Relaxed structures: P213 OsSi(110) on Ia-3 Sc2O3(110)

2 cells of OsSi(110) on 1 of Sc2O3(110), with [1-11] along [1-1-1]; the film is strained by +3.7% and +3.7% in the plane and −2.2% along its normal. The learned potential PET-MAD placed the film on the substrate, for up to three pairs of terminations. DFT then relaxed up to 6 Å on each side of the interface, with the rest of the substrate held and the rest of the film rigid, and the same atoms of each slab alone.

The interface (72 O, 56 Os, 48 Sc and 56 Si atoms), relaxed in r2SCAN+rVV10:
232
Lattice="8.5228 0 0 -2.8409 8.0354 0 0 0 56" pbc="T T F"
O 0.885 1.275 6.582
O 0.315 6.831 6.577
O 5.252 0.991 6.667
Sc 4.626 2.942 6.698
O 3.568 4.7 6.739
Sc 7.327 1.28 6.883
O 6.525 3.292 6.895
Sc 1.642 5.369 6.86
O 4.826 7.355 6.939
Sc -1.615 7.319 7.027
Sc 4.08 0.155 8.081
O 0.819 4.048 8.062
O 3.53 2.274 8.221
Sc 4.32 6.022 8.321
Sc 1.431 2.044 8.385
O 6.374 5.714 8.371
O 2.201 6.366 8.488
O 2.016 0.049 8.741
Sc -1.215 3.912 8.682
O -0.637 1.825 8.751
O 4.854 0.717 9.983
Sc 1.647 4.875 9.953
O 4.861 7.302 10
O 3.778 4.79 10.07
Sc 4.061 2.735 10.196
Sc -1.639 6.75 10.171
O 1.902 2.85 10.329
O 6.09 3.157 10.253
O -0.4 5.02 10.328
Sc 6.887 1.134 10.42
O 1.902 5.987 11.639
Sc 4.059 6.17 11.639
O -0.671 7.935 11.565
O -0.413 2.155 11.813
Sc 4.261 0 11.887
Sc -1.421 4.018 11.887
O 6.095 5.88 11.961
Sc 1.623 1.865 12.135
O 3.78 2.048 12.135
O 6.353 0.101 12.209
Sc -1.218 6.888 13.378
O 6.095 3.023 13.463
O -0.413 4.885 13.537
O 3.78 5.217 13.468
Sc 7.305 1.291 13.627
Sc 1.623 5.309 13.627
O 1.902 3.248 13.717
O 0.818 0.727 13.79
O 0.818 7.311 13.785
Sc 4.059 3.157 13.875
O 3.659 8.032 15.044
Sc 6.9 4.161 15.118
O -2.17 6.255 15.118
O 3.512 1.679 15.293
Sc 1.421 2.009 15.366
O -0.671 2.338 15.44
Sc 4.261 6.027 15.366
O 2.17 5.798 15.615
Sc 1.623 7.892 15.615
O 4.864 4.021 15.688
Sc 7.305 0.861 16.858
O 2.023 3.291 16.942
O -0.818 4.742 16.948
O 0.939 0.77 17.016
Sc 4.059 2.727 17.106
Sc -1.623 6.744 17.106
O 0.413 7.168 17.196
O 5.269 0.995 17.27
O 4.743 6.836 17.265
Sc 1.218 5.165 17.355
O 5.01 3.917 18.524
O 7.584 1.969 18.598
Sc 1.218 2.152 18.598
Sc 4.261 0 18.846
Sc -1.421 4.018 18.846
O 2.428 6.173 18.772
O 3.254 1.862 18.92
Sc 4.464 5.883 19.094
O -1.902 6.066 19.094
O 0.671 4.119 19.168
Sc 4.464 2.87 20.337
O 0.939 1.2 20.427
O 0.413 7.04 20.422
O 5.269 0.867 20.496
Sc 7.305 1.291 20.586
Sc 1.623 5.309 20.586
O 6.5 3.294 20.744
O 3.659 4.745 20.749
O 4.743 7.266 20.675
Sc -1.623 7.174 20.834
O 3.506 2.224 22.033
O 0.794 4.026 21.997
Sc 4.062 0.143 22.083
O 6.369 5.68 22.239
Sc 1.406 2.015 22.296
Sc 4.259 6.036 22.304
O 2.167 6.355 22.398
O 2.018 0.002 22.643
O 7.839 1.779 22.595
Sc -1.208 3.851 22.616
Sc 1.622 4.884 23.81
O 4.833 0.724 23.9
O 3.806 4.8 23.892
O 4.915 7.306 23.891
Sc 4.111 2.765 23.952
Sc -1.601 6.714 23.997
O 1.942 2.871 24.116
O 6.15 3.145 24.268
O -0.403 4.991 24.275
Sc 6.824 1.102 24.354
Sc 4.063 6.214 25.487
O -0.759 7.928 25.464
O 1.985 5.891 25.636
O -0.462 1.909 25.834
Sc 1.616 1.965 25.913
O 3.814 2.128 25.913
Sc -1.377 3.987 25.999
O 6.263 5.998 26.011
Sc 1.379 7.957 26.038
O 6.235 0.035 26.096
Si -1.301 7.113 26.992
Si 4.375 3.054 27.184
Si 2.131 5.361 27.371
Si -0.533 1.569 27.605
Os 4.638 5.271 27.814
Os 1.803 1.209 28.225
Os 3.368 7.883 28.327
Os 0.571 3.838 28.402
Os 6.237 2.86 28.54
Os 0.466 6.814 28.503
Si 4.231 1.01 29.115
Si -1.442 5.025 29.168
Os -2.412 7.175 29.205
Os 3.363 3.257 29.297
Si 4.022 6.157 29.868
Si 1.267 2.365 30.128
Si 6.994 1.079 30.27
Si 1.303 5.141 30.288
Si -0.598 7.384 30.841
Si 5.134 3.393 30.92
Os 1.882 7.452 30.938
Os -0.912 3.411 31.004
Os 0.458 0.841 31.726
Os 3.305 4.934 31.73
Os 3.299 1.948 31.799
Os 6.145 5.933 31.775
Os 6.166 1.375 32.537
Os 0.484 5.393 32.537
Si 1.267 3.112 32.555
Si 4.108 7.13 32.555
Si 4.141 0.145 33.131
Si 6.982 4.162 33.131
Si 4.179 3.126 33.622
Si -1.503 7.144 33.622
Os 1.827 1.429 34.215
Si 7.938 1.412 34.193
Si 2.256 5.43 34.193
Os 4.668 5.447 34.215
Os 6.18 2.945 34.983
Os 0.461 3.975 35.049
Os 0.498 6.963 34.983
Os 3.302 7.993 35.049
Si 4.108 1.103 35.838
Os 3.325 3.384 35.819
Si -1.573 5.121 35.838
Os -2.357 7.402 35.819
Si 1.3 2.153 36.413
Si 4.141 6.171 36.413
Si 7.02 1.117 36.904
Si 1.338 5.135 36.904
Os -1.014 3.438 37.497
Si 5.097 3.421 37.475
Si -0.585 7.439 37.475
Os 1.827 7.455 37.497
Os 0.498 0.936 38.266
Os 3.302 1.966 38.331
Os 3.339 4.954 38.266
Os 6.143 5.984 38.331
Os 6.166 1.375 39.102
Si 1.267 3.112 39.12
Os 0.484 5.393 39.102
Si 4.108 7.13 39.12
Si 4.141 0.145 39.695
Si 6.982 4.162 39.695
Si 4.179 3.126 40.186
Si -1.503 7.144 40.186
Os 1.827 1.429 40.779
Si 7.938 1.412 40.757
Si 2.256 5.43 40.757
Os 4.668 5.447 40.779
Os 6.18 2.945 41.548
Os 0.498 6.963 41.548
Os 0.461 3.975 41.613
Os 3.302 7.993 41.613
Si 4.108 1.103 42.402
Os 3.325 3.384 42.384
Si -1.573 5.121 42.402
Os -2.357 7.402 42.384
Si 1.3 2.153 42.977
Si 4.141 6.171 42.977
Si 7.02 1.117 43.468
Si 1.338 5.135 43.468
Si 5.097 3.421 44.04
Si -0.585 7.439 44.04
Os -1.014 3.438 44.061
Os 1.827 7.455 44.061
Os 0.478 0.939 44.819
Os 3.319 4.957 44.819
Os 3.274 1.961 44.88
Os 6.115 5.979 44.88
Os 6.171 1.413 45.652
Si 1.175 3.139 45.673
Os 0.489 5.43 45.652
Si 4.015 7.157 45.673
Si 4.133 0.125 46.256
Si 6.974 4.143 46.256
Si 4.047 3.235 46.673
Si -1.635 7.253 46.673
Os 1.776 1.486 47.302
Os 4.617 5.504 47.302
Si 7.784 1.494 47.546
Si 2.102 5.512 47.546
Os 5.947 3.038 48.068
Os 0.279 3.956 48.084
Os 0.266 7.056 48.068
Os 3.12 7.974 48.084
Si 4.07 1.253 48.798
Os 3.189 3.502 48.817
Si -1.612 5.27 48.798
Os -2.493 7.52 48.817
Si 1.185 2.214 49.458
Si 4.026 6.232 49.458

The strained slab of P213 OsSi(110) alone (56 Os and 56 Si atoms), relaxed in r2SCAN+rVV10:
112
Lattice="8.5228 0 0 -2.8409 8.0354 0 0 0 35.84" pbc="T T F"
Si 4.556 3.241 6.744
Si -1.492 6.954 6.797
Si -0.416 1.352 7.4
Si 2.454 5.43 7.418
Os 4.897 5.457 7.428
Os 1.901 1.243 7.508
Os 6.346 2.728 8.17
Os 0.68 3.741 8.183
Os 0.556 6.743 8.169
Os 3.482 7.777 8.183
Si 4.271 0.974 8.623
Si -1.364 5.024 8.672
Os 3.458 3.277 8.861
Os -2.247 7.337 9.014
Si 1.466 2.057 9.607
Si 4.316 6.071 9.598
Si 7.07 1.099 9.98
Si 1.366 5.128 9.967
Si 5.181 3.344 10.529
Os -0.94 3.459 10.593
Si -0.487 7.367 10.593
Os 1.904 7.475 10.592
Os 0.521 0.909 11.407
Os 3.346 1.944 11.424
Os 3.364 4.908 11.367
Os 6.18 5.958 11.462
Os 6.199 1.382 12.191
Si 1.3 3.118 12.209
Os 0.517 5.399 12.191
Si 4.141 7.136 12.209
Si 4.174 0.151 12.784
Si 7.015 4.169 12.784
Si 4.212 3.132 13.275
Si -1.47 7.15 13.275
Si 7.971 1.419 13.847
Si 2.289 5.436 13.847
Os 1.86 1.435 13.868
Os 4.701 5.453 13.868
Os 6.212 2.951 14.637
Os 0.531 6.969 14.637
Os 0.494 3.982 14.702
Os 3.335 7.999 14.702
Si 4.141 1.109 15.491
Os 3.358 3.39 15.473
Si -1.541 5.127 15.491
Os -2.324 7.408 15.473
Si 1.333 2.16 16.067
Si 4.174 6.178 16.067
Si 7.053 1.124 16.558
Si 1.371 5.141 16.558
Si 5.13 3.427 17.129
Si -0.552 7.445 17.129
Os -0.981 3.444 17.15
Os 1.86 7.462 17.15
Os 0.53 0.943 17.919
Os 3.372 4.96 17.919
Os 3.335 1.973 17.985
Os 6.176 5.991 17.985
Os 6.199 1.382 18.755
Si 1.3 3.118 18.773
Os 0.517 5.399 18.755
Si 4.141 7.136 18.773
Si 4.174 0.151 19.349
Si 7.015 4.169 19.349
Si 4.212 3.132 19.84
Si -1.47 7.15 19.84
Os 1.86 1.435 20.433
Si 7.971 1.419 20.411
Si 2.289 5.436 20.411
Os 4.701 5.453 20.433
Os 6.212 2.951 21.201
Os 0.531 6.969 21.201
Os 0.494 3.982 21.267
Os 3.335 7.999 21.267
Os 3.358 3.39 22.037
Os -2.324 7.408 22.037
Si 4.141 1.109 22.055
Si -1.541 5.127 22.055
Si 1.333 2.16 22.631
Si 4.174 6.178 22.631
Si 7.053 1.124 23.122
Si 1.371 5.141 23.122
Os -0.981 3.444 23.715
Si 5.13 3.427 23.693
Si -0.552 7.445 23.693
Os 1.86 7.462 23.715
Os 0.511 0.946 24.472
Os 3.306 1.968 24.534
Os 3.352 4.963 24.472
Os 6.147 5.986 24.534
Os 6.204 1.419 25.306
Si 1.207 3.146 25.326
Os 0.522 5.437 25.306
Si 4.048 7.164 25.326
Si 4.166 0.132 25.91
Si 7.007 4.149 25.91
Si 4.079 3.241 26.326
Si -1.603 7.259 26.326
Os 1.809 1.492 26.955
Os 4.649 5.51 26.955
Si 7.816 1.501 27.2
Si 2.135 5.519 27.2
Os 5.98 3.045 27.722
Os 0.312 3.963 27.738
Os 0.298 7.062 27.722
Os 3.152 7.98 27.738
Si 4.103 1.259 28.452
Os 3.222 3.509 28.47
Si -1.579 5.277 28.452
Os -2.46 7.527 28.47
Si 1.217 2.221 29.111
Si 4.058 6.239 29.111

The interface (72 O, 56 Os, 48 Sc and 56 Si atoms), relaxed in r2SCAN+rVV10:
232
Lattice="8.5228 0 0 -2.8409 8.0354 0 0 0 57.6" pbc="T T F"
O 7.678 1.97 7.344
O 5.066 3.939 7.263
O 3.161 1.71 7.496
Sc 1.154 2.233 7.516
O 2.603 6.439 7.478
Sc 7.046 3.997 7.685
Sc 1.405 8.003 7.699
O 0.702 4.106 7.825
O -1.932 6.009 7.846
Sc 4.493 5.791 7.851
Sc 4.391 2.844 8.856
O 5.226 0.878 9.149
O 0.416 7.025 9.091
O 0.933 1.186 9.171
Sc 7.297 1.265 9.249
Sc 1.641 5.304 9.166
O 3.645 4.728 9.395
O 4.749 7.262 9.409
O 6.461 3.25 9.452
Sc -1.66 7.117 9.498
O 3.503 2.229 10.729
O 0.826 4.019 10.656
Sc 4.036 0.143 10.792
O 6.346 5.679 10.939
Sc 1.421 2.01 11.03
Sc 4.25 6.023 11.014
O 2.167 6.352 11.054
O 7.85 1.783 11.255
Sc -1.213 3.865 11.253
O -0.802 8.019 11.325
Sc 1.623 4.879 12.476
O 4.864 0.724 12.566
O 3.78 4.787 12.635
O 4.864 7.308 12.561
Sc 4.059 2.727 12.725
Sc -1.623 6.744 12.725
O 6.095 3.15 12.815
O 1.902 2.818 12.883
O -0.413 5.013 12.889
Sc 6.9 1.148 12.973
O -0.671 7.935 14.142
O 1.902 5.987 14.216
Sc 4.059 6.17 14.216
O -0.413 2.155 14.391
Sc 4.261 0 14.464
Sc -1.421 4.018 14.464
O 6.095 5.88 14.538
Sc 1.623 1.865 14.713
O 3.78 2.048 14.713
O 6.353 0.101 14.787
O 6.095 3.023 16.041
O 3.78 5.217 16.046
Sc -1.218 6.888 15.956
O -0.413 4.885 16.114
Sc 7.305 1.291 16.204
Sc 1.623 5.309 16.204
O 1.902 3.248 16.294
O 0.818 0.727 16.368
O 0.818 7.311 16.363
Sc 4.059 3.157 16.453
O 3.659 8.032 17.622
Sc 6.9 4.161 17.696
O -2.17 6.255 17.696
O 3.512 1.679 17.87
Sc 1.421 2.009 17.944
Sc 4.261 6.027 17.944
O -0.671 2.338 18.018
O 2.17 5.798 18.192
Sc 1.623 7.892 18.192
O 4.864 4.021 18.266
Sc 7.305 0.861 19.435
O 2.023 3.291 19.52
O -0.818 4.742 19.525
O 0.939 0.77 19.594
Sc 4.059 2.727 19.684
Sc -1.623 6.744 19.684
O 5.269 0.995 19.847
O 4.743 6.836 19.842
O 0.413 7.168 19.774
Sc 1.218 5.165 19.932
O 5.01 3.917 21.101
O 7.584 1.969 21.175
Sc 1.218 2.152 21.175
O 2.428 6.173 21.35
Sc 4.261 0 21.423
Sc -1.421 4.018 21.423
O 3.254 1.862 21.497
O 0.671 4.119 21.746
Sc 4.464 5.883 21.672
O -1.902 6.066 21.672
Sc 4.474 2.868 22.903
O 5.279 0.879 23.041
O 0.927 1.192 22.987
O 0.42 7.038 22.984
Sc 7.296 1.311 23.176
Sc 1.612 5.312 23.174
O 4.744 7.285 23.23
O 6.526 3.297 23.347
O 3.655 4.757 23.301
Sc -1.605 7.173 23.382
O 3.482 2.257 24.59
O 0.861 4.015 24.622
Sc 4.106 0.167 24.655
Sc 1.444 2.01 24.822
O 6.338 5.709 24.785
Sc 4.236 6.038 24.81
O 2.157 6.362 24.982
O 2.055 0.014 25.199
O 7.883 1.748 25.199
Sc -1.148 3.904 25.186
O 5.086 0.891 26.262
O 3.781 4.792 26.392
Sc 1.626 4.957 26.513
Sc -1.54 6.737 26.539
Sc 4.172 2.686 26.6
O -0.336 5.16 26.75
O 4.744 7.06 26.669
O 1.9 2.721 26.765
O 6.208 3.274 26.769
Sc 6.95 1.093 26.937
Si 4.08 5.889 27.802
Si 1.29 1.938 28.11
Si 6.215 3.528 28.512
Si 0.501 7.63 28.788
Os -1.847 7.745 28.867
Os 3.883 3.709 29.045
Os -0.553 5.176 29.344
Os 2.311 6.189 29.322
Os -0.58 2.161 29.444
Os 5.066 1.218 29.454
Si 1.463 3.985 30.001
Os 5.165 5.822 30.031
Si 4.253 8.012 30.043
Os 2.3 1.734 30.215
Si -1.302 6.744 30.936
Si 4.332 2.746 31.054
Si -1.303 3.851 31.221
Si 1.541 7.857 31.263
Si 3.453 5.63 31.756
Os 6.637 1.533 31.922
Si 0.557 1.595 31.857
Os 1.012 5.54 31.866
Os 2.388 0.045 32.65
Os 2.404 3.029 32.731
Os 5.246 4.131 32.652
Os 5.24 7.061 32.686
Si 4.443 1.858 33.493
Os -0.456 3.595 33.475
Si -1.239 5.876 33.493
Os 2.385 7.612 33.475
Si 7.252 0.807 34.068
Si 1.57 4.825 34.068
Si 1.532 1.844 34.559
Si 4.372 5.862 34.559
Si 6.296 3.558 35.13
Si 0.614 7.576 35.13
Os 3.884 3.541 35.152
Os -1.798 7.559 35.152
Os -0.469 2.025 35.921
Os 2.372 6.043 35.921
Os 5.25 0.995 35.986
Os -0.432 5.012 35.986
Os 2.385 1.586 36.757
Si 1.602 3.867 36.775
Os 5.226 5.604 36.757
Si 4.443 7.885 36.775
Si 4.411 2.816 37.351
Si -1.271 6.834 37.351
Si -1.309 3.853 37.842
Si 1.531 7.87 37.842
Si 0.614 1.549 38.413
Os 6.725 1.532 38.434
Os 1.043 5.55 38.434
Si 3.455 5.567 38.413
Os 2.372 0.016 39.203
Os 5.213 4.034 39.203
Os 2.409 3.003 39.269
Os 5.249 7.021 39.269
Os -0.456 3.595 40.039
Os 2.385 7.612 40.039
Si 4.443 1.858 40.057
Si -1.239 5.876 40.057
Si 7.252 0.807 40.633
Si 1.57 4.825 40.633
Si 1.532 1.844 41.124
Si 4.372 5.862 41.124
Os 3.884 3.541 41.716
Si 6.296 3.558 41.695
Os -1.798 7.559 41.716
Si 0.614 7.576 41.695
Os -0.469 2.025 42.485
Os 2.372 6.043 42.485
Os 5.25 0.995 42.551
Os -0.432 5.012 42.551
Os 2.385 1.586 43.321
Si 1.602 3.867 43.34
Os 5.226 5.604 43.321
Si 4.443 7.885 43.34
Si 4.411 2.816 43.915
Si -1.271 6.834 43.915
Si -1.309 3.853 44.406
Si 1.531 7.87 44.406
Si 0.614 1.549 44.977
Os 6.725 1.532 44.999
Os 1.043 5.55 44.999
Si 3.455 5.567 44.977
Os 2.391 0.013 45.756
Os 2.437 3.009 45.818
Os 5.232 4.031 45.756
Os 5.278 7.026 45.818
Si 4.536 1.83 46.61
Os -0.46 3.557 46.59
Si -1.146 5.848 46.61
Os 2.381 7.575 46.59
Si 7.259 0.827 47.194
Si 1.577 4.845 47.194
Si 1.664 1.735 47.61
Si 4.505 5.753 47.61
Os 3.935 3.484 48.239
Os -1.747 7.502 48.239
Si 6.45 3.476 48.484
Si 0.768 7.493 48.484
Os 5.432 1.014 49.022
Os -0.237 1.932 49.006
Os -0.25 5.032 49.022
Os 2.604 5.949 49.006
Si 1.641 3.717 49.735
Si 4.481 7.735 49.735
Os 2.522 1.468 49.754
Os 5.362 5.485 49.754
Si 4.526 2.756 50.395
Si -1.156 6.773 50.395
